Relaxed point defects in HfNbC2 (P63/mmc)

Each is one defect in a periodic cell, named by the atoms that it adds and removes. Nearby atoms may have rearranged, and its site needn't be the most stable one. Unless it was free, the lattice is the bulk crystal's, which may come from another functional.

One C vacancy (C35Hf18Nb18), relaxed in r2SCAN:
71
Lattice="-9.5959 0 0 4.7979 -8.3103 0 0 0 10.6651" pbc="T T T"
Hf -3.19 -5.535 0.03
Hf 3.19 -5.535 0.03
Hf -4.798 -2.756 0.016
Hf -6.385 -0.007 0.016
Hf -3.211 -0.007 0.016
Hf 0 -0.01 0.03
C 0 -7.384 1.344
C -1.598 -4.616 1.345
C 1.598 -4.616 1.345
C -6.399 -1.848 1.344
C -3.196 -1.848 1.344
C 0 -1.848 1.345
C -3.198 -7.387 1.356
C 3.198 -7.387 1.356
C -4.798 -4.616 1.356
Nb 0 -3.693 2.642
Nb -4.798 -6.464 2.683
Nb -1.596 -6.475 2.658
Nb 1.596 -6.475 2.658
Nb -6.389 -3.685 2.658
Nb -3.207 -3.685 2.658
Nb -7.986 -0.92 2.658
Nb -4.798 -0.923 2.67
Nb -1.61 -0.92 2.658
C -3.207 -7.382 4.001
C 0 -7.386 3.984
C 3.207 -7.382 4.001
C -4.798 -4.627 4.001
C -1.614 -4.625 3.988
C 1.614 -4.625 3.988
C -6.398 -1.847 3.984
C -3.198 -1.847 3.984
C 0 -1.83 3.988
Hf -1.61 -8.304 5.34
Hf 1.61 -8.304 5.34
Hf -3.143 -5.508 5.269
Hf 0 -5.544 5.336
Hf 3.143 -5.508 5.269
Hf -7.993 -2.768 5.336
Hf -4.798 -2.783 5.34
Hf -1.603 -2.768 5.336
Hf 0 -0.064 5.269
C -1.612 -6.453 6.677
C 1.612 -6.453 6.677
C -6.4 -3.71 6.677
C -3.196 -3.71 6.677
C 0 -3.693 6.667
C -8.012 -0.918 6.677
C -4.798 -0.923 6.677
C -1.584 -0.918 6.677
Nb 0 -7.404 7.988
Nb -1.612 -4.624 7.976
Nb 1.612 -4.624 7.976
Nb -6.383 -1.838 7.988
Nb -3.213 -1.838 7.988
Nb 0 -1.832 7.976
Nb -3.139 -7.421 8.092
Nb 3.139 -7.421 8.092
Nb -4.798 -4.548 8.092
C -4.798 -6.464 9.147
C -1.607 -6.478 9.325
C 1.607 -6.478 9.325
C -6.381 -3.693 9.325
C -3.215 -3.693 9.325
C 0 -3.693 9.305
C -7.988 -0.909 9.325
C -4.798 -0.923 9.335
C -1.608 -0.909 9.325
Hf 0 -5.54 10.654
Hf -1.599 -2.77 10.654
Hf 1.599 -2.77 10.654
